Relaxed structures: amorphous La45Sc45Hf10 oxide

A learned potential made each cell by melting and quenching, and DFT then relaxed it at 0 K.

A cell of the glass, with its volume free (Hf4La18O62Sc18), relaxed in r2SCAN+rVV10:
102
Lattice="11.3514 0 0 0 11.3514 0 0 0 11.3514" pbc="T T T"
O 2.919 9.469 0.014
O 7.715 10.754 0.167
O 10.457 10.108 0.333
O 4.654 0.764 0.446
O 1.161 0.434 0.54
O 9.42 7.463 0.501
Sc 4.509 5.242 0.562
O 2.39 5.751 0.595
O 4.047 3.304 0.684
O 6.721 5.05 0.899
Sc 10.544 0.73 1.183
O 0.746 8.171 1.21
La 1.705 3.513 1.404
La 7.045 7.296 1.438
Sc 5.655 2.236 1.618
Sc 10.29 8.819 1.925
O 4.723 6.558 2.043
O 5.998 9.507 2.113
La 2.99 11.308 2.058
O 10.84 2.47 2.203
O 7.545 1.478 2.261
Sc 7.691 10.739 2.325
La 8.759 3.795 2.409
La 2.493 7.08 2.556
O 8.403 8.656 2.733
O 9.722 10.918 2.692
O 1.088 4.984 3.141
O 3.213 9.321 3.114
O 5.012 1.053 3.211
O 2.48 2.054 3.156
O 6.237 3.507 3.227
O 9.508 5.862 3.391
O 10.852 8.537 3.875
O 0.874 11.167 3.943
Hf 6.841 1.709 4.342
La 0.474 2.117 4.42
La 5.376 9.182 4.377
O 7.142 11.045 4.392
O 6.949 7.057 4.523
Hf 8.891 7.623 4.461
O 8.558 2.836 4.57
Sc 11.189 5.552 4.645
Sc 10.343 10.443 4.597
La 5.523 5.169 4.703
O 3.981 7.215 4.733
Sc 3.671 1.469 4.787
La 1.856 9.399 5.039
O 1.286 6.846 5.448
O 8.842 9.353 5.501
O 3.754 10.885 5.473
O 5.263 2.317 5.598
O 10.816 3.889 5.801
O 10.186 0.803 5.851
O 9.933 6.661 5.942
O 2.224 2.06 6.045
Sc 9.313 2.506 6.425
O 3.759 4.818 6.374
O 7.523 1.385 6.471
Hf 3.084 6.697 6.456
O 0.059 9.835 6.495
Sc 7.777 10.659 6.518
O 6.585 4.44 6.772
O 6.117 9.691 6.946
O 2.556 8.589 7.31
Sc 6.099 2.516 7.374
La 8.593 5.573 7.548
O 4.882 7.023 7.532
La 0.096 7.621 7.511
Sc 10.866 11.342 7.688
La 2.188 3.502 7.794
La 3.909 10.807 7.812
O 1.973 6.009 8.114
O 8.325 7.884 8.133
O 11.301 1.987 8.255
Sc 5.259 5.214 8.278
O 8.983 10.878 8.287
Sc 6.289 8.18 8.394
O 8.595 3.134 8.506
O 4.596 3.356 8.576
O 5.696 0.905 8.815
O 10.472 5.437 8.995
O 2.849 1.395 9.248
O 6.988 5.64 9.193
O 4.662 9.189 9.195
O 0.694 10.755 9.281
Sc 10.378 3.413 9.635
La 3.052 7.502 9.651
La 7.969 1.048 9.906
O 0.46 8.05 9.86
Sc 0.989 1.321 9.993
O 4.503 5.869 10.07
La 8.951 8.985 10.097
Sc 4.555 2.062 10.17
O 0.928 3.4 10.429
O 6.811 8.265 10.524
Sc 7.521 4.382 10.614
O 10.133 1.541 10.729
O 6.536 2.641 10.918
Hf 0.958 9.669 11.032
La 11.197 6.138 11.193
O 9.407 4.283 11.323
La 5.356 9.989 11.266

A cell of the glass, with its volume free (Hf4La18O62Sc18), relaxed in r2SCAN+rVV10:
102
Lattice="11.294 0 0 0 11.294 0 0 0 11.294" pbc="T T T"
O 5.451 0.598 0.037
O 9.95 4.323 0.142
O 1.76 8.6 0.112
O 6.43 4.51 0.19
Hf 1.386 10.592 0.459
O 3.931 6.805 0.826
O 0.037 6.89 1.026
O 0.527 1.06 1.091
Sc 7.004 10.706 1.07
La 4.257 4.43 1.244
O 10.808 9.895 1.158
O 3.09 2.27 1.325
La 6.437 7.081 1.36
Sc 2.031 7.053 1.495
La 7.808 3.529 1.626
O 8.274 1.046 1.699
O 1.453 4.709 1.718
Sc 9.752 8.217 1.731
O 3.065 10.537 1.671
Hf 10.666 5.149 1.877
O 7.882 9.048 1.891
Sc 4.384 0.829 2.062
Sc 1.161 2.593 2.15
O 8.923 6.188 2.179
O 10.44 3.149 2.382
O 5.616 2.562 2.663
O 6.074 11.116 2.844
O 6.557 5.396 2.995
La 10.487 11.254 3.086
O 5.392 8.164 3.208
O 2.188 7.405 3.393
O 3.844 4.723 3.612
O 10.022 8.974 3.613
Sc 7.247 1.35 3.664
La 3.552 9.428 3.921
O 0.578 1.944 3.996
O 8.243 3.392 3.981
O 10.69 5.194 3.963
O 3.753 0.845 4.103
Sc 8.348 5.594 4.088
La 7.422 9.361 4.197
O 1.259 10.499 4.393
O 8.611 0.186 4.499
Hf 4.723 3.101 4.463
Sc 10.255 3.244 4.624
La 1.732 5.312 4.67
La 5.197 6.45 4.827
O 7.56 7.181 4.953
Sc 1.951 0.979 5.087
O 6.286 1.893 5.339
O 2.908 2.946 5.342
O 5.713 4.342 5.691
La 11.225 8.999 5.651
O 5.465 9.838 5.72
O 3.422 8 6.04
O 8.876 5.102 6.058
O 0.632 6.792 6.208
O 9.27 2.361 6.275
O 0.371 3.804 6.262
O 9.011 9.159 6.283
Sc 7.502 3.515 6.401
La 4.858 0.638 6.735
O 11.112 0.234 6.999
O 2.51 0.778 7.013
Sc 7.949 7.573 6.984
La 8.697 0.118 7.073
O 2.902 5.263 7.07
Sc 10.537 5.531 7.121
O 5.987 6.932 7.054
Sc 2.487 3.233 7.265
Sc 5.069 8.689 7.365
Hf 2.244 7.189 7.545
Sc 10.748 2.454 7.727
O 1.256 9.018 7.912
O 6.704 0.914 8.111
O 4.229 2.782 8.07
O 7.119 4.193 8.218
O 9.407 6.945 8.239
O 7.08 9.188 8.218
Sc 1.257 11.016 8.327
O 10.404 4.272 8.644
La 5.068 5.212 8.602
O 4.639 10.33 8.61
O 3.856 7.506 8.725
O 9.487 1.544 8.918
O 1.306 2.49 8.861
O 1.01 6.391 9.035
Sc 6.319 10.996 9.53
La 8.433 5.201 9.799
O 6.632 6.752 9.918
La 11.078 8.189 9.944
Sc 7.583 8.474 10.027
O 0.04 10.594 9.971
La 3.65 1.84 10.106
La 0.934 4.442 10.192
O 2.511 11.111 10.16
O 3.298 4.193 10.364
La 3.896 8.915 10.542
O 8.087 10.609 10.51
La 9.785 0.822 10.928
O 9.094 7.671 11.018
O 6.06 9.192 11.196

A cell of the glass, with its volume free (Hf4La18O62Sc18), relaxed in r2SCAN+rVV10:
102
Lattice="11.254 0 0 0 11.254 0 0 0 11.254" pbc="T T T"
O 5.954 10.391 0.305
O 9.966 4.364 0.428
La 7.29 8.253 0.404
O 3.555 5.874 0.481
O 0.609 6.352 0.49
O 0.583 2.178 0.681
La 2.85 2.834 0.947
La 7.629 3.908 0.885
Sc 2.254 7.398 0.937
O 8.773 9.954 0.964
Hf 4.237 10.032 1.131
O 6.331 5.97 1.214
O 3.082 0.421 1.361
O 6.291 2.017 1.511
O 9.24 1.917 1.667
O 9.043 6.857 1.762
O 4.556 8.133 1.782
Sc 10.616 5.674 1.95
O 1.589 8.859 2.144
La 7.585 0.095 2.294
Hf 4.542 5.976 2.25
O 0.286 0.026 2.352
La 10.422 9.156 2.424
Hf 11.072 1.969 2.592
O 4.067 4.066 2.645
O 2.636 6.423 2.908
O 5.027 10.666 2.915
O 7.222 8.597 3.044
Sc 7.591 6.529 3.118
O 1.845 2.34 3.177
O 10.781 4.045 3.197
O 7.475 4.402 3.313
La 5.66 2.673 3.643
Sc 5.315 8.796 3.615
La 2.481 0.045 3.786
O 0.089 6.681 3.788
O 5.587 6.634 3.941
Sc 1.739 7.937 3.977
O 9.05 10.18 4.041
La 1.835 4.489 4.167
O 3.44 8.959 4.32
O 7.615 1.344 4.507
O 10.599 1.787 4.628
O 0.548 9.555 4.641
O 8.514 6.94 4.817
La 8.911 3.45 4.873
O 4.387 1.539 5.166
Sc 7.9 8.857 5.202
Sc 9.521 0.296 5.452
O 3.688 4.815 5.595
O 5.883 9.352 5.554
La 6.06 5.901 6.107
La 10.591 6.541 6.077
O 6.283 3.511 6.159
O 1.877 7.706 6.179
Sc 3.901 8.945 6.236
O 2.65 10.672 6.183
O 0.955 4.891 6.407
La 6.388 0.469 6.475
Sc 4.257 3.045 6.534
Hf 0.885 9.676 6.601
O 8.326 10.266 6.576
O 10.991 0.023 6.929
O 8.949 1.909 6.859
O 8.775 5.099 6.933
Sc 2.713 5.933 7.182
O 7.35 7.567 7.188
O 4.374 7.251 7.265
O 2.461 2.153 7.387
O 10.704 8.532 7.534
La 0.103 2.311 7.623
Sc 3.221 0.265 7.991
O 4.981 1.674 8.044
O 4.589 9.961 7.982
O 4.022 4.522 8.122
La 7.875 3.373 8.273
Sc 6.478 8.967 8.389
O 1.887 9.691 8.499
Sc 8.542 6.614 8.593
O 7.053 10.952 8.778
La 9.413 10.413 8.857
O 10.536 6.353 9.006
O 2.309 6.916 9.088
Sc 3.231 2.94 9.169
O 10.194 3.504 9.177
Sc 3.516 8.543 9.193
Sc 0.488 7.967 9.252
O 8.17 8.399 9.514
O 7.332 5.36 9.557
O 10.79 0.883 9.673
O 5.415 8.021 9.841
O 3.009 0.964 9.886
O 1.722 3.82 10.001
La 4.963 5.64 9.984
Sc 0.052 4.944 10.227
La 5.88 1.131 10.319
O 7.957 2.281 10.364
O 11.049 9.269 10.484
O 4.694 3.28 10.598
Sc 10.019 2.297 10.89
O 2.924 9.105 11.036
La 1.165 11.034 11.124

A cell of the glass, with its volume free (Hf4La18O62Sc18), relaxed in r2SCAN+rVV10:
102
Lattice="11.3894 0 0 0 11.3894 0 0 0 11.3894" pbc="T T T"
La 5.347 6.351 0.147
Sc 6.798 0.908 0.214
O 4.493 1.039 0.513
La 8.984 3.376 0.601
La 8.105 9.126 0.802
Sc 10.302 0.073 0.967
La 1.746 1.476 0.954
O 9.267 6.923 0.969
Sc 2.639 8.237 1.084
O 4.215 3.919 1.249
O 7.053 4.856 1.215
O 0.877 5.069 1.24
O 4.072 9.638 1.437
O 10.846 2.034 1.48
O 6.527 10.783 1.634
O 0.739 10.935 1.569
O 7.696 1.883 1.914
O 6.659 7.668 1.88
O 3.989 7.018 2.151
O 9.228 10.516 2.4
Sc 7.9 6.096 2.464
O 1.325 8.117 2.533
Sc 4.568 11.37 2.479
La 10.995 6.565 2.616
La 6.031 3.282 2.78
La 2.797 5.085 2.753
O 9.496 4.675 2.937
O 2.818 0.878 2.957
Sc 5.152 8.429 2.989
Sc 7.697 0.294 3.196
La 1.323 10.244 3.699
La 10.646 2.693 3.822
O 8.965 7.42 3.777
O 5.763 0.979 3.861
O 4.322 10.016 4.037
O 6.94 5.141 4.074
O 1.351 3.888 4.152
O 4.336 3.863 4.265
O 8.74 1.484 4.531
O 7.274 10.131 4.574
O 0.528 0.894 4.774
O 5.255 7.501 4.774
Hf 8.85 9.007 4.908
La 2.8 1.998 5.134
Sc 5.264 5.529 5.098
O 11.322 6.478 5.192
O 3.024 5.977 5.4
O 10.624 9.781 5.354
Sc 5.542 10.867 5.45
La 8.907 5.622 5.668
O 2.082 9.231 5.8
Hf 1.116 4.962 5.94
Sc 3.635 7.96 5.92
O 10.72 3.917 6.036
Sc 8.185 1.727 6.366
Sc 11.14 0.083 6.52
O 4.202 0.663 6.462
O 8.44 7.992 6.514
O 2.212 3.41 6.868
O 4.786 9.538 6.86
O 5.887 5.403 6.96
O 6.948 0.362 7.133
O 8.19 3.579 7.055
La 0.146 7.963 7.15
O 1.501 0.61 7.277
Sc 2.917 10.545 7.317
O 9.779 1.257 7.424
O 1.469 5.911 7.771
O 9.912 5.875 7.823
O 3.961 7.228 7.831
La 3.714 4.843 7.854
Sc 10.082 3.801 8.035
La 6.269 8.017 8.13
O 10.766 10.092 8.206
Sc 5.267 0.736 8.288
O 1.828 9.194 8.377
O 4.932 2.606 8.728
Sc 1.51 1.823 8.921
La 6.894 4.197 8.922
O 0.262 3.326 9.103
La 8.711 10.978 9.069
O 3.609 11.305 9.118
Sc 2.997 7.968 9.446
O 8.005 8.86 9.641
O 6.945 6.362 9.676
O 0.225 7.636 9.831
O 9.127 4.309 9.877
La 9.295 6.876 9.889
O 4.646 4.8 10.008
Hf 0.524 9.829 9.956
O 6.209 11.225 9.958
O 4.858 8.528 10.133
O 0.756 0.492 10.255
O 2.51 2.849 10.4
La 1.095 5.218 10.364
Hf 4.49 2.951 10.838
Sc 4.369 10.405 10.782
O 6.55 2.778 10.918
O 2.353 9.457 10.865
O 2.824 6.703 11.01
O 10.194 9.88 11.031
O 8.754 0.813 11.057

A cell of the glass, with its volume free (Hf4La18O62Sc18), relaxed in r2SCAN+rVV10:
102
Lattice="11.3604 0 0 0 11.3604 0 0 0 11.3604" pbc="T T T"
Sc 2.218 1.729 0.04
La 5.056 4.505 0.022
Sc 10.753 9.799 0.066
O 7.434 4.938 0.245
O 9.581 8.127 0.245
Sc 4.925 8.43 0.176
O 3.328 0.079 0.435
O 9.332 2.846 0.482
O 6.415 2.477 0.719
Sc 10.546 1.218 1.04
Sc 5.059 1.032 1.227
O 0.792 2.606 1.188
O 0.281 6.19 1.328
O 3.618 2.496 1.375
O 5.424 6.654 1.433
La 2.449 7.018 1.392
La 7.629 7.071 1.396
Sc 10.928 4.277 1.462
Sc 7.868 3.512 1.657
O 3.966 9.067 1.856
O 3.31 5.04 2.001
O 10.757 10.468 1.952
La 1.899 10.442 2.202
O 9.234 5.036 2.35
Sc 2.427 3.356 2.692
O 9.831 1.521 2.919
O 6.941 9.08 2.904
O 5.706 0.312 2.962
La 10.609 7.451 3.1
La 8.449 10.805 3.085
O 0.529 4.009 3.336
O 1.374 8.126 3.271
O 1.651 1.162 3.548
O 6.9 3.745 3.474
Sc 5.01 9.725 3.516
La 5.154 5.67 3.732
O 7.367 6.462 3.833
Hf 11.308 2.067 4.244
O 3.787 3.516 4.172
O 3.075 10.15 4.211
Sc 8.518 4.833 4.339
O 9.608 9.099 4.278
La 5.57 2.015 4.639
O 4.922 7.969 4.726
O 9.943 3.425 4.94
O 10.043 6.198 5.035
La 7.429 8.241 5.332
O 7.947 10.735 5.349
Sc 0.158 4.809 5.364
O 2.012 5.74 5.356
La 2.602 8.059 5.388
O 1.318 3.041 5.663
O 5.1 11.192 5.724
La 2.53 0.319 5.813
O 11.024 0.901 5.882
Hf 3.068 4.114 5.987
O 4.934 4.974 6.12
O 8.033 4.659 6.317
La 10.274 10.086 6.312
O 6.95 1.937 6.38
O 1.349 9.7 6.642
O 3.833 2.272 6.664
La 9.072 2.594 6.953
Hf 6.712 11.303 6.953
O 9.312 8.113 7.064
Sc 9.246 6.113 7.242
O 10.819 4.779 7.292
O 6.768 9.327 7.546
Sc 6.377 4.677 7.591
O 7.162 6.56 7.694
O 3.138 7.514 7.748
O 8.718 0.239 8.018
O 2.423 4.227 8.024
O 2.611 0.329 8.524
Hf 3.112 2.299 8.55
La 5.394 7.756 8.483
O 5.818 0.549 8.658
O 7.508 3.542 8.936
Sc 0.361 4.248 9.002
Sc 3.001 5.952 8.969
La 11.067 0.737 9.134
O 10.112 2.843 9.084
O 4.934 5.119 9.059
La 1.835 9.069 9.051
La 8.553 8.659 9.226
O 10.833 9.673 9.223
O 1.1 6.291 9.441
O 9.389 6.306 9.36
O 1.384 2.511 9.615
O 4.108 9.343 9.825
Sc 4.443 11.272 9.956
La 7.509 1.266 10.157
O 4.115 2.189 10.195
Sc 8.878 4.362 10.177
O 6.664 8.079 10.619
O 3.717 6.873 10.68
O 10.83 4.729 10.799
Sc 11.022 6.753 10.781
O 9.415 0.101 11.017
O 0.689 0.258 11.222
O 1.022 8.555 11.326
O 5.982 11.181 11.258

A cell of the glass, with its volume free (Hf4La18O62Sc18), relaxed in r2SCAN+rVV10:
102
Lattice="11.2406 0 0 0 11.2406 0 0 0 11.2406" pbc="T T T"
Sc 1.79 4.095 0.154
O 8.356 6.11 0.16
O 6.176 4.435 0.262
O 0.567 0.641 0.396
Sc 10.334 6.117 0.366
La 0.455 9.565 0.384
O 8.276 2.379 0.461
O 4.35 0.373 0.654
O 3.561 3.247 0.723
La 5.173 9.312 0.739
O 2.556 8.493 0.766
Sc 6.648 6.379 1.073
O 4.532 6.583 1.117
O 7.133 10.982 1.316
O 10.042 7.946 1.509
La 6.137 1.879 1.624
O 0.913 3.067 1.654
O 2.153 5.552 1.728
Sc 8.52 9.562 1.74
La 10.027 1.97 1.901
O 6.898 8.307 1.877
La 2.435 1.093 2.05
Sc 4.107 4.884 2.338
O 10.577 5.345 2.305
O 1.455 10.048 2.452
O 9.757 10.97 2.69
O 7.684 6.127 3.006
La 2.67 7.807 3.002
O 5.554 3.718 3.149
Hf 1.004 4.414 3.227
O 4.526 9.184 3.232
O 7.99 2.036 3.337
Hf 9.643 6.945 3.332
O 2.859 3.603 3.467
O 4.544 1.125 3.554
O 4.372 6.305 3.794
O 0.322 7.523 3.923
O 8.793 8.72 3.995
O 11.076 3.029 4.195
La 0.139 9.951 4.217
O 1.834 0.556 4.342
La 7.559 4.183 4.298
La 6.181 7.765 4.265
Sc 4.351 2.822 4.521
La 8.077 0.1 4.597
O 9.594 5.734 5.02
La 3.986 10.59 4.969
O 1.208 5.117 5.236
O 2.289 8.762 5.343
O 6.342 10.062 5.359
O 10.236 0.372 5.816
Sc 10.656 4.17 5.818
Sc 1.126 7.105 5.786
Sc 1.046 1.388 5.908
O 5.913 2.75 5.958
O 3.032 2.507 6.25
O 6.86 5.659 6.213
O 8.746 3.382 6.257
O 10.895 7.98 6.819
La 8.845 6.621 7.146
O 5.042 8.468 7.12
O 0.043 2.693 7.207
O 1.367 11.158 7.206
O 7.929 0.193 7.339
Sc 9.306 1.672 7.268
Sc 4.609 2.126 7.386
Sc 7.031 3.974 7.437
Sc 6.375 10.001 7.5
O 4.691 0.103 7.568
O 2.116 6.73 7.584
O 10.917 5.27 7.729
La 2.318 4.396 7.777
La 10.159 9.933 7.842
La 2.838 9.238 7.932
O 7.906 8.594 8.119
O 5.082 4.066 8.192
La 5.432 6.681 8.507
O 8.505 2.915 8.826
O 7.569 5.382 8.816
Sc 0.423 7.084 8.81
O 10.158 0.754 8.941
Sc 10.481 3.763 8.985
O 3.511 2.122 9.157
O 0.661 9.054 9.204
La 1.238 1.032 9.371
O 9.853 7.114 9.518
O 1.122 3.421 9.598
O 3.769 7.878 9.638
O 6.075 10.373 9.674
O 2.842 10.666 9.812
Hf 4.552 0.445 9.865
O 3.306 5.065 9.967
Sc 8.202 7.997 10.137
La 8.015 0.581 10.175
O 5.964 1.94 10.169
Sc 4.714 3.602 10.29
Sc 8.007 4.176 10.58
O 0.988 6.297 10.649
O 6.32 7.543 10.551
O 10.091 4.265 10.825
O 9.016 9.7 10.904
Hf 2.982 6.814 11.058
